Relaxed structures: amorphous SiO2/HfO2 with an oxide layer of 75% Tm and 25% Pa

Each slab has the added oxide between SiO2 below and HfO2 above. Learned potentials melted, quenched and relaxed it. DFT then relaxed only its middle, for up to 12 steps.

A slab (Hf24O110Pa2Si24Tm6), relaxed in r2SCAN:
166
Lattice="10.5 0 0 0 10.5 0 0 0 29" pbc="T T F"
O 4.412 6.795 5.059
O 7.144 5.593 5.16
O 6.762 8.245 5.198
O 9.366 8.758 5.207
O 7.743 0.365 5.392
O 1.712 7.989 5.389
O 9.973 4.476 5.641
O 1.966 5.513 5.594
Si 6.051 6.814 5.573
Si 2.872 6.86 5.779
Si 7.913 9.271 5.787
O 7.751 3.126 5.937
Si 8.308 4.665 5.963
Si 0.274 8.526 6.026
O 5.55 1.588 6.068
Si 7.18 1.645 6.267
Si 0.908 4.649 6.5
O 0.64 10.018 6.518
O 3.124 0.401 6.619
O 1.903 3.441 7.023
Si 4.538 0.977 7.186
O 5.881 6.712 7.185
O 10.245 7.582 7.226
O 8.402 5.485 7.36
O 3.268 7.054 7.357
O 7.734 9.245 7.436
Si 1.796 0.036 7.489
O 4.245 4.676 7.561
O 7.498 1.3 7.845
O 0.429 5.288 7.933
Si 4.544 6.226 7.943
Si 3.195 3.532 8.035
Si 9.655 6.299 8.011
O 5.365 10.351 8.036
O 4.045 2.17 8.144
O 1.057 1.199 8.383
Si 6.973 10.341 8.394
O 2.264 9.379 8.534
O 2.651 3.887 9.492
O 4.809 6.682 9.455
O 9.31 6.803 9.47
O 9.335 0.607 9.928
Si 0.407 1.036 9.894
O 6.995 9.967 9.966
Si 2.345 9.402 10.166
Tm 5.083 8.314 10.621
O 1.031 10.2 10.623
O 0.77 2.401 10.686
O 3.657 10.273 10.697
O 2.755 7.965 10.823
Si 2.127 3.332 10.915
Si 8.382 10.216 10.933
Si 9.239 7.126 11.056
O 8.759 8.68 11.205
O 3.289 2.345 11.492
O 8.331 6.003 11.718
O 0.203 7.121 11.731
O 1.86 4.67 11.768
Si 3.531 0.836 12.065
O 8.049 0.553 12.222
O 5.816 7.297 12.23
Hf 1.971 6.61 12.27
O 4.954 0.608 12.748
O 2.279 0.42 12.952
O 3.755 6.12 13.345
Tm 8.272 4.795 13.351
Si 5.308 6.433 13.459
Tm 6.71 0.768 13.784
O 6.034 5.01 13.839
O 2.334 8.147 13.772
O 10.042 3.964 14.009
O 7.149 2.886 14.062
O 1.302 5.882 14.28
O 7.46 9.249 14.372
Tm 1.472 9.953 14.549
O 2.122 3.318 14.711
O 8.216 6.562 14.703
Si 0.862 4.344 14.775
O 5.593 7.341 14.84
Si 6.141 3.754 14.988
Si 7.187 7.8 15.022
O 4.745 2.925 15.212
Hf 2.854 6.874 15.238
O 10.031 8.693 15.293
Si 3.35 3.565 15.77
O 3.595 5.148 15.903
O 2.709 0.387 16.015
O 0.138 0.772 15.957
O 7.266 0.836 16.063
Pa 8.9 10.074 16.243
O 6.805 4.296 16.334
O 0.563 4.741 16.35
Tm 9.897 6.648 16.267
O 1.587 7.707 16.457
O 7.533 8.167 16.597
O 2.775 3.058 17.225
Pa 1.691 0.941 17.622
O 8.212 6.132 18.01
Tm 6.48 1.035 18.103
O 0.14 9.505 18.061
O 5.4 2.901 18.205
O 5.485 9.516 18.219
O 0.463 2.733 18.313
Hf 1.514 4.557 18.328
O 2.793 6.222 18.255
O 5.633 6.223 18.34
O 0.249 6.312 18.28
O 2.748 9.579 18.257
Hf 6.855 4.421 18.404
O 8.098 10.088 18.442
O 8.005 2.504 18.55
Hf 1.665 7.924 18.565
Hf 6.768 7.907 18.55
O 3.028 1.182 19.442
Hf 9.544 2.824 19.747
Hf 4.169 9.699 19.732
Hf 4.259 2.74 19.815
O 2.989 4.303 19.767
Hf 4.176 6.161 19.768
Hf 9.355 6.187 19.758
Hf 9.539 9.602 19.768
O 8.255 7.934 19.919
O 8.261 4.515 19.975
O 0.308 4.529 20.139
O 3.068 7.926 20.076
O 5.51 0.945 20.215
O 10.357 0.936 20.189
O 5.549 4.48 20.248
O 0.314 7.995 20.226
O 5.543 7.966 20.259
O 4.345 2.717 21.906
O 9.599 2.716 21.882
O 4.344 6.216 21.904
O 9.598 6.215 21.881
O 4.344 9.716 21.905
O 9.598 9.715 21.882
O 1.627 2.709 22.091
O 6.872 2.719 22.089
O 1.626 6.211 22.088
O 6.871 6.216 22.09
O 1.627 9.712 22.091
O 6.87 9.717 22.092
Hf 0.513 0.961 22.369
Hf 5.757 0.967 22.387
Hf 0.513 4.46 22.367
Hf 5.757 4.466 22.387
Hf 0.512 7.962 22.367
Hf 5.757 7.965 22.387
Hf 3.092 2.71 23.489
Hf 8.349 2.715 23.469
Hf 3.091 6.21 23.486
Hf 8.349 6.214 23.469
Hf 3.093 9.71 23.488
Hf 8.348 9.715 23.469
O 9.64 0.965 23.837
O 9.643 4.462 23.837
O 9.642 7.966 23.836
O 1.944 0.96 23.91
O 4.388 0.964 23.861
O 7.201 0.968 23.904
O 1.945 4.461 23.904
O 4.388 4.464 23.863
O 7.203 4.467 23.905
O 1.944 7.96 23.905
O 4.388 7.962 23.862
O 7.203 7.965 23.904

A slab (Hf24O110Pa2Si24Tm6), relaxed in r2SCAN:
166
Lattice="10.5 0 0 0 10.5 0 0 0 29" pbc="T T F"
O 4.008 6.889 5.055
O 0.987 2.714 5.193
O 1.86 5.415 5.182
O 1.375 8.033 5.239
O 0.278 0.039 5.386
O 5.607 4.732 5.426
O 6.736 7.254 5.44
O 9.162 8.438 5.593
Si 5.41 6.345 5.75
Si 2.464 6.873 5.652
O 5.872 1.86 5.776
Si 0.933 4.253 5.815
O 9.908 4.815 5.92
Si 0.179 8.973 5.892
Si 1.073 1.298 6.045
O 6.916 9.828 6.039
Si 6.163 3.413 6.243
Si 7.649 8.38 6.231
O 2.594 0.757 6.266
O 7.766 3.491 6.261
Si 6.219 0.589 6.773
Si 8.824 4.387 7.061
O 1.383 4.031 7.344
O 5.21 6.527 7.348
O 2.664 7.051 7.272
O 4.829 0.07 7.469
O 0.377 8.959 7.491
O 0.527 1.597 7.575
Si 3.307 0.58 7.721
O 5.564 3.476 7.743
O 8.032 5.595 7.741
O 7.77 8.082 7.841
O 7.292 1.156 7.885
Si 3.836 6.4 8.199
O 3.392 2.081 8.344
Si 0.557 3.048 8.323
O 9.531 3.603 8.301
O 3.46 4.846 8.322
Si 4.21 3.451 8.607
O 2.446 10.055 8.683
Si 8.053 6.811 8.771
Si 1.002 9.375 8.93
O 9.526 6.651 9.441
Si 7.347 0.932 9.514
O 4.244 6.958 9.676
O 0.992 2.895 9.846
O 1.236 7.986 9.803
O 7.615 9.89 9.867
O 0.115 10.265 9.903
O 6.969 6.843 10.004
O 8.405 1.924 10.184
O 4.46 3.523 10.192
O 5.893 1.312 10.285
Si 0.045 7.217 10.548
Si 5.489 6.87 10.728
Tm 10.266 1.533 10.826
Si 4.553 4.123 11.644
O 5.423 5.486 11.622
O 0.744 6.048 11.564
O 9.584 7.948 11.633
O 5.55 8.171 11.697
Tm 7.595 9.043 11.694
Si 5.792 1.229 11.893
O 3.058 4.527 12.253
O 2.979 7.237 12.404
O 4.523 0.405 12.496
O 7.081 0.504 12.527
O 5.153 2.81 12.524
Si 2.153 5.903 12.476
O 0.022 1.047 13.004
Tm 4.026 8.851 13.187
Tm 9.791 6.713 13.417
O 7.769 7.541 13.495
O 2.344 10.476 13.513
O 0.391 8.724 13.848
Si 0.762 10.309 13.766
O 9.108 4.038 13.894
Tm 3.584 1.687 13.975
O 1.43 5.743 13.974
Tm 0.011 2.416 14.798
Si 7.131 8.179 14.829
O 5.583 8.676 14.757
O 2.104 3.125 14.917
O 4.174 5.81 15.021
Si 8.04 3.757 15.079
O 6.54 4.281 15.241
O 0.422 0.239 15.341
O 8.155 9.364 15.276
O 8.27 2.14 15.475
O 2.846 8.495 15.465
Hf 2.525 5.022 15.565
O 9.859 7.019 15.578
O 4.266 0.715 15.699
O 7.174 6.944 15.953
Pa 0.86 8.534 16.151
O 8.903 4.488 16.331
Hf 5.552 5.648 16.425
Hf 8.075 0.321 16.612
Pa 4.313 9.516 16.836
O 0.058 2.315 17.026
O 1.717 6.223 16.986
O 4.017 4.373 17.224
Hf 8.752 6.436 17.171
O 6.492 9.872 17.309
O 5.128 7.476 17.532
O 1.878 9.77 17.579
O 9.582 10.151 17.774
Hf 9.071 3.326 18.044
O 6.992 5.124 17.985
O 10.339 7.7 17.966
O 7.802 1.737 18.154
Hf 0.829 0.957 18.36
O 2.571 1.849 18.631
O 9.804 5.171 18.575
O 7.963 7.574 18.722
Hf 3.566 3.483 18.94
Hf 0.987 6.093 18.897
O 4.547 9.624 18.969
Hf 6.132 8.475 19.159
O 10.16 2.292 19.469
O 2.166 4.655 19.484
Hf 9.431 8.728 19.612
Hf 6.741 4.954 19.945
O 7.629 9.917 19.943
O 7.979 3.393 20.022
Hf 8.425 1.31 20.06
O 5.231 3.69 20.108
O 10.375 10.446 20.199
O 5.822 6.807 20.283
O 0.154 7.203 20.335
O 9.167 1.655 21.941
O 9.17 5.157 21.938
O 9.166 8.665 21.938
O 3.916 1.651 21.952
O 3.916 5.151 21.952
O 3.913 8.658 21.953
O 1.198 1.656 22.143
O 6.444 1.653 22.146
O 1.199 5.153 22.14
O 6.444 5.156 22.138
O 1.196 8.657 22.145
O 6.442 8.656 22.139
Hf 0.084 3.403 22.423
Hf 5.331 3.403 22.432
Hf 0.085 6.905 22.421
Hf 5.33 6.905 22.433
Hf 0.082 10.407 22.426
Hf 5.328 10.404 22.435
Hf 2.668 1.652 23.538
Hf 7.922 1.653 23.529
Hf 2.667 5.15 23.536
Hf 7.921 5.156 23.523
Hf 2.666 8.654 23.539
Hf 7.919 8.656 23.524
O 3.964 3.4 23.908
O 9.215 3.406 23.894
O 3.965 6.903 23.908
O 9.217 6.908 23.891
O 3.964 10.403 23.914
O 9.216 10.407 23.901
O 1.52 3.405 23.959
O 6.775 3.408 23.954
O 1.523 6.902 23.954
O 6.776 6.906 23.952
O 1.52 10.405 23.959
O 6.774 10.402 23.957

A slab (Hf24O110Pa2Si24Tm6), relaxed in r2SCAN:
166
Lattice="10.5 0 0 0 10.5 0 0 0 29" pbc="T T F"
O 7.545 0.778 5.099
O 10.329 0.141 5.215
O 1.851 8.677 5.327
O 4.796 1.503 5.443
O 2.401 5.958 5.545
O 2.276 0.732 5.593
O 6.737 3.185 5.611
Si 8.825 0.057 5.827
O 4.416 7.71 5.828
O 8.548 8.969 5.822
Si 6.364 1.635 5.856
Si 1.202 10.078 5.92
O 6.147 5.694 6.023
Si 2.773 7.508 5.98
O 2.776 3.269 6.103
Si 3.366 1.736 6.21
Si 2.027 4.667 6.512
O 0.393 4.509 6.559
Si 6.69 4.343 6.723
O 9.346 6.672 6.763
Si 5.548 6.995 6.784
Si 8.456 7.984 7.088
O 8.212 4.478 7.266
O 6.854 7.806 7.296
O 8.913 0.657 7.359
O 6.475 1.238 7.438
Si 9.656 5.201 7.374
O 0.888 9.844 7.511
O 2.497 7.604 7.58
O 3.584 1.217 7.725
O 5.593 3.934 7.866
O 2.55 5.073 8.001
O 4.798 6.534 8.145
Si 7.773 1.135 8.421
O 9.142 8.653 8.393
Si 3.217 6.475 8.491
Si 0.05 9.358 8.813
O 10.115 5.268 8.922
O 8.36 2.482 9.078
Si 4.061 1.052 9.293
O 0.715 7.975 9.315
Si 5.505 3.569 9.475
O 7.534 0.057 9.578
O 5.398 1.96 9.589
O 4.393 10.06 9.835
O 1.376 3.682 9.914
O 4.125 4.148 10.124
O 2.808 6.824 10.065
O 0.069 10.372 10.068
O 2.966 1.766 10.271
Si 0.173 4.676 10.28
O 6.808 3.958 10.426
Si 8.159 3.027 10.594
Si 1.32 7.318 10.615
Si 2.782 3.335 10.665
O 9.54 3.781 11.065
Si 7.636 0.159 11.195
O 0.664 5.932 11.187
Si 4.878 9.557 11.365
O 5.308 8.038 11.544
O 8.08 1.712 11.551
Si 10.385 9.759 11.594
O 8.747 9.561 11.694
O 0.878 8.434 11.759
O 6.189 10.448 11.821
O 2.452 3.691 12.191
O 3.66 10.086 12.311
O 0.245 0.285 12.756
O 8.357 5.927 12.762
Tm 6.387 6.78 12.976
Tm 0.587 2.543 13.088
Si 3.281 0.089 13.813
O 8.839 3.354 13.847
Tm 2.707 5.282 13.828
O 2.384 1.419 13.861
Si 8.335 4.936 14.033
O 4.423 6.686 14.066
O 6.691 4.905 14.293
O 1.018 4.124 14.411
O 2.48 9.344 14.565
O 6.688 7.939 14.702
O 4.667 10.464 14.698
Tm 0.455 10.085 14.859
O 8.668 10.445 15.011
O 0.164 1.736 15.109
O 3.51 3.944 15.11
Hf 8.491 1.917 15.317
O 9.152 5.522 15.32
Pa 4.461 8.226 15.534
O 10.043 8.22 15.531
O 2.097 6.561 15.577
O 6.431 2.103 15.679
Hf 1.823 2.953 15.895
Tm 5.521 4.074 15.871
Hf 8.044 8.74 16.007
Hf 0.216 6.416 16.172
O 3.29 1.531 16.413
Hf 5.249 0.744 16.596
O 6.151 9.428 16.593
O 8.853 2.183 17.146
O 1.169 4.453 17.228
O 7.126 4.704 17.178
O 4.534 7.131 17.255
O 3.898 9.634 17.459
O 1.021 1.969 17.619
O 4.253 4.309 17.631
O 8.289 7.417 17.705
O 0.976 9.966 17.731
O 8.301 10.031 17.663
Tm 2.78 5.856 17.876
O 0.655 7.04 18.024
Hf 2.642 0.722 18.183
Hf 9.84 0.808 18.22
O 4.923 1.592 18.386
Pa 7.712 5.481 18.841
Hf 0.831 3.41 19.24
Hf 4.576 8.448 19.154
Hf 7.777 8.849 19.224
Hf 4.346 3.292 19.303
O 2.868 7.419 19.347
Hf 1.128 8.542 19.255
O 6.345 7.294 19.364
O 2.607 2.181 19.525
O 9.706 4.793 19.619
O 10.009 1.963 19.711
O 6.086 4.49 19.739
O 2.613 4.642 19.705
O 9.734 9.57 19.707
O 6.113 9.832 19.683
O 2.726 9.863 19.743
O 0.937 3.396 21.384
O 4.438 3.395 21.382
O 7.941 3.397 21.38
O 0.93 8.647 21.377
O 4.439 8.645 21.377
O 7.949 8.647 21.377
O 0.937 0.674 21.571
O 4.439 0.67 21.573
O 7.94 0.674 21.568
O 0.936 5.921 21.573
O 4.437 5.92 21.574
O 7.938 5.923 21.569
Hf 2.685 4.806 21.867
Hf 6.188 4.807 21.864
Hf 9.686 4.804 21.864
Hf 2.686 10.06 21.86
Hf 6.191 10.058 21.858
Hf 9.688 10.055 21.862
Hf 0.937 2.14 22.966
Hf 4.439 2.142 22.963
Hf 7.94 2.14 22.962
Hf 0.935 7.394 22.961
Hf 4.438 7.393 22.96
Hf 7.94 7.393 22.96
O 2.688 3.435 23.339
O 6.19 3.435 23.335
O 9.684 3.433 23.338
O 2.684 8.686 23.328
O 6.191 8.685 23.328
O 9.689 8.684 23.34
O 2.688 0.994 23.387
O 6.189 0.993 23.387
O 9.688 0.99 23.389
O 2.686 6.246 23.389
O 6.188 6.245 23.387
O 9.685 6.241 23.389

A slab (Hf24O110Pa2Si24Tm6), relaxed in r2SCAN:
166
Lattice="10.5 0 0 0 10.5 0 0 0 29" pbc="T T F"
O 6.318 6.711 5.24
O 3.939 5.173 5.263
O 8.316 8.392 5.419
O 1.421 1.264 5.494
O 9.181 1.003 5.56
O 1.202 4.577 5.559
O 3.978 0.631 5.695
O 5.67 9.144 5.727
O 0.269 9.429 5.695
O 8.992 4.563 5.757
O 10.44 6.802 5.766
O 6.534 1.057 5.919
Si 5.37 5.598 5.932
Si 6.825 8.054 6.002
Si 0.126 0.5 6.078
O 6.305 4.277 6.088
Si 9.786 8.22 6.125
Si 2.709 4.539 6.151
Si 10.389 5.257 6.239
Si 5.329 0.082 6.369
Si 2.78 1.459 6.363
O 3.137 3.019 6.448
Si 7.97 1.132 6.642
Si 7.769 4.099 6.747
O 8.038 2.604 7.277
O 4.993 6.322 7.332
O 2.613 5.385 7.535
O 7.034 8.044 7.63
O 0.086 0.824 7.69
O 9.595 8.329 7.74
O 8.042 10.459 7.754
O 2.591 0.856 7.864
O 10.423 5.112 7.874
O 5.168 0.045 7.992
O 7.86 4.992 8.096
Si 8.206 8.943 8.319
Si 3.793 6.082 8.376
Si 1.27 0.757 8.791
O 3.179 7.536 8.95
Si 9.235 4.966 8.966
O 1.526 9.726 9.424
Si 4.913 0.416 9.51
O 4.121 1.8 9.73
O 4.297 5.262 9.651
Si 2.728 8.749 9.944
O 8.057 9.011 9.893
O 1.404 1.814 9.965
O 9.46 3.737 9.994
O 9.081 6.298 9.955
O 4.084 9.691 10.246
O 6.323 0.57 10.284
Si 2.846 2.1 10.698
Si 7.585 10.212 10.863
O 2.79 3.645 11.049
O 8.875 0.65 11.11
Si 4.005 4.72 11.158
O 2.305 8.185 11.434
Si 9.03 6.509 11.589
Si 9.458 3.794 11.652
O 5.279 4.175 11.893
O 3.078 1.176 11.995
O 10.003 5.271 12.102
O 3.263 5.815 12.087
O 6.933 9.518 12.143
O 10.455 2.586 12.177
O 8.049 3.558 12.323
O 7.559 6.457 12.306
O 9.562 7.893 12.255
Si 9.751 1.126 12.39
Si 3.181 7.332 12.571
O 0.489 0.155 12.742
O 4.614 7.987 12.771
Tm 4.785 10.072 12.786
Tm 6.588 4.609 13.409
Tm 0.488 8.657 13.611
O 8.779 1.118 13.661
Hf 7.478 8.222 13.663
O 2.257 7.203 13.934
O 2.773 9.762 13.882
Pa 2.184 1.286 14.052
O 4.341 1.269 14.278
O 6.138 9.633 14.507
O 6.736 2.552 14.667
O 9.023 8.994 14.664
O 6.826 6.641 14.755
Si 8.242 2.009 14.906
O 4.732 4.58 14.927
O 1.977 3.119 15.22
O 9.293 3.111 15.326
Pa 2.957 5.203 15.405
O 0.988 0.29 15.458
Hf 5.752 0.87 15.638
Tm 2.849 8.641 15.808
O 0.627 8.226 15.902
O 7.946 0.781 16.026
O 4.165 6.947 16.059
O 1.035 5.527 16.218
Hf 9.786 10.084 16.329
O 4.379 10.092 16.512
Hf 6.205 6.653 16.65
Tm 0.249 3.396 16.769
O 5.191 2.026 17.235
O 8.116 7.097 17.177
Hf 10.2 6.874 17.261
O 10.128 1.319 17.482
O 3.284 4.733 17.651
O 9.442 4.857 17.763
O 6.398 5.012 17.783
O 2.843 8.547 17.928
O 9.648 8.884 17.885
O 5.893 7.919 18.208
Hf 4.933 3.609 18.262
Hf 4.663 9.463 18.37
O 1.089 3.219 18.92
O 0.899 6.714 18.876
O 6.438 10.395 18.881
Hf 8.061 4.755 19.127
Tm 7.879 8.5 19.063
Hf 0.163 1.4 19.382
Hf 2.26 4.925 19.44
O 6.52 3.222 19.487
O 1.125 10.232 19.502
Hf 1.949 8.429 19.664
Hf 7.217 1.408 19.837
O 8.931 2.882 19.848
O 8.845 0.059 19.893
O 3.712 3.479 19.861
O 8.511 6.561 19.865
O 3.233 6.644 19.978
O 3.67 9.889 19.978
O 0.044 1.4 21.524
O 5.294 1.401 21.526
O 0.044 4.91 21.522
O 5.295 4.906 21.526
O 0.046 8.408 21.523
O 5.295 8.407 21.526
O 2.767 1.411 21.72
O 8.016 1.411 21.72
O 2.767 4.91 21.721
O 8.016 4.91 21.718
O 2.767 8.409 21.719
O 8.018 8.409 21.719
Hf 3.881 3.16 22.013
Hf 9.13 3.161 22.009
Hf 3.882 6.661 22.01
Hf 9.133 6.66 22.007
Hf 3.883 10.16 22.009
Hf 9.133 10.16 22.007
Hf 1.296 1.407 23.109
Hf 6.547 1.407 23.11
Hf 1.296 4.909 23.108
Hf 6.547 4.909 23.111
Hf 1.296 8.408 23.108
Hf 6.548 8.408 23.11
O 0.004 3.161 23.478
O 2.444 3.159 23.536
O 5.254 3.159 23.484
O 7.695 3.161 23.536
O 0.003 6.661 23.48
O 2.444 6.659 23.534
O 5.254 6.663 23.482
O 7.696 6.657 23.535
O 0.003 10.159 23.48
O 2.444 10.159 23.533
O 5.254 10.16 23.482
O 7.695 10.159 23.533

A slab (Hf24O110Pa2Si24Tm6), relaxed in r2SCAN:
166
Lattice="10.5 0 0 0 10.5 0 0 0 30" pbc="T T F"
O 1.486 5.811 5.49
O 2.027 2.975 5.746
O 1.448 0.438 5.784
O 0.643 8.482 5.846
O 9.312 0.175 6.165
O 3.98 1.221 6.161
O 10.128 4.132 6.243
Si 1.259 4.335 6.203
O 6.756 0.891 6.327
Si 1.515 7.2 6.399
O 5.111 9.277 6.407
Si 0.287 9.986 6.406
Si 2.407 1.551 6.479
O 3.102 7.544 6.613
Si 5.26 0.381 6.732
Si 8.188 0.898 7.139
Si 4.492 8.036 7.291
O 7.865 5.227 7.419
O 8.543 2.497 7.465
Si 9.067 4.085 7.498
O 5.612 6.841 7.486
O 1.867 4.511 7.706
O 0.76 6.857 7.805
O 0.387 9.993 8.029
O 2.063 1.444 8.11
O 5.217 0.581 8.332
Si 6.961 6.324 8.285
O 8.077 10.421 8.484
Si 0.943 5.465 8.626
O 10.018 4.666 8.749
O 7.754 7.709 8.718
O 4.125 8.691 8.747
Si 0.948 0.635 9.03
Si 7.728 9.147 9.393
Si 4.861 9.972 9.441
O 6.592 5.63 9.672
O 10.455 1.515 10.027
O 1.525 5.81 10.103
O 6.278 9.401 10.063
O 1.667 10.249 10.141
O 8.861 8.859 10.454
O 4.058 10.418 10.732
O 2.773 8.069 10.862
O 6.494 3.419 10.967
Si 6.291 5.013 11.118
O 8.179 1.395 11.245
Si 2.71 9.65 11.171
Si 1.776 6.886 11.304
O 4.743 5.434 11.425
Si 9.767 1.159 11.521
O 0.356 7.552 11.746
Si 9.69 8.677 11.79
O 10.261 10.17 11.931
Si 6.995 2.257 11.972
O 5.762 1.264 12.285
O 7.16 5.63 12.348
O 2.539 6.256 12.587
O 2.449 9.869 12.747
Si 3.992 5.565 12.865
O 9.979 1.82 13.015
O 8.66 8.293 12.966
Tm 6.524 7.673 13.12
O 5.296 9.317 13.287
O 7.46 2.917 13.37
O 3.63 4.089 13.394
Si 5.702 0.318 13.596
O 2.169 2.037 13.747
O 5.027 6.222 13.927
O 1.032 4.343 14.102
O 7.227 0.414 14.268
Si 2.439 3.531 14.308
Tm 7.324 4.675 14.436
Pa 2.086 0.207 14.618
O 0.159 9.92 14.559
O 4.619 0.958 14.685
O 9.287 5.864 14.718
Pa 9.082 1.275 14.947
Tm 9.321 8.128 15.033
Si 10.283 4.645 15.099
O 7.141 7.748 15.144
O 9.186 3.43 15.208
O 5.874 3.795 15.832
O 2.966 3.489 15.851
O 0.757 1.37 16.122
Hf 5.59 1.816 16.285
O 0.427 7.661 16.3
O 0.481 4.687 16.548
O 4.095 7.432 16.487
O 8.942 9.9 16.456
O 2.634 9.718 16.62
O 7.609 1.763 16.701
Hf 6.046 8.234 16.736
O 6.058 10.28 16.754
Tm 4.561 5.173 16.899
Tm 1.583 2.978 17.483
O 6.508 6.375 17.464
Si 3.262 8.462 17.476
Tm 0.451 9.702 17.553
Hf 0.719 6.37 17.756
O 4.497 1.992 17.904
O 2.516 5.22 17.929
Hf 7.709 0.193 18.047
O 2.022 7.929 18.314
O 9.471 5.519 18.377
O 7.252 8.689 18.378
O 9.604 0.898 18.524
O 4.521 8.813 18.455
O 9.807 8.035 18.63
Hf 7.966 6.796 18.929
O 4.707 4.75 18.977
O 2.07 1.527 19.128
O 0.953 3.796 19.503
O 6.273 0.311 19.599
Hf 3.919 1.444 19.751
O 7.572 4.885 19.842
O 1.026 9.867 19.752
Hf 2.717 4.959 19.922
O 1.047 6.29 20.069
Hf 9.79 4.725 20.249
Hf 5.515 9.066 20.171
Hf 10.486 1.085 20.28
O 6.369 7.173 20.265
Hf 0.205 8.206 20.415
Hf 5.77 5.296 20.505
O 9.289 2.877 20.81
O 3.677 3.184 20.753
O 3.843 6.351 20.849
O 9.103 6.729 20.814
O 9.287 10.029 20.849
O 3.912 10.136 20.763
O 5.134 1.331 22.446
O 10.381 1.34 22.434
O 5.138 4.833 22.444
O 10.383 4.838 22.438
O 5.138 8.325 22.449
O 10.385 8.334 22.438
O 2.607 1.326 22.63
O 7.854 1.341 22.638
O 2.608 4.825 22.632
O 7.856 4.843 22.643
O 2.612 8.324 22.637
O 7.856 8.337 22.641
Hf 3.724 3.077 22.923
Hf 8.969 3.09 22.922
Hf 3.726 6.574 22.927
Hf 8.971 6.589 22.927
Hf 3.724 10.077 22.928
Hf 8.969 10.089 22.921
Hf 1.134 1.328 24.018
Hf 6.385 1.335 24.031
Hf 1.135 4.826 24.021
Hf 6.385 4.836 24.033
Hf 1.136 8.326 24.022
Hf 6.387 8.333 24.036
O 2.283 3.074 24.445
O 5.091 3.085 24.4
O 10.342 3.086 24.394
O 2.28 6.573 24.446
O 5.088 6.577 24.409
O 10.34 6.584 24.4
O 2.279 10.076 24.445
O 5.088 10.083 24.407
O 10.338 10.089 24.392
O 7.534 3.087 24.453
O 7.533 6.589 24.459
O 7.531 10.087 24.451
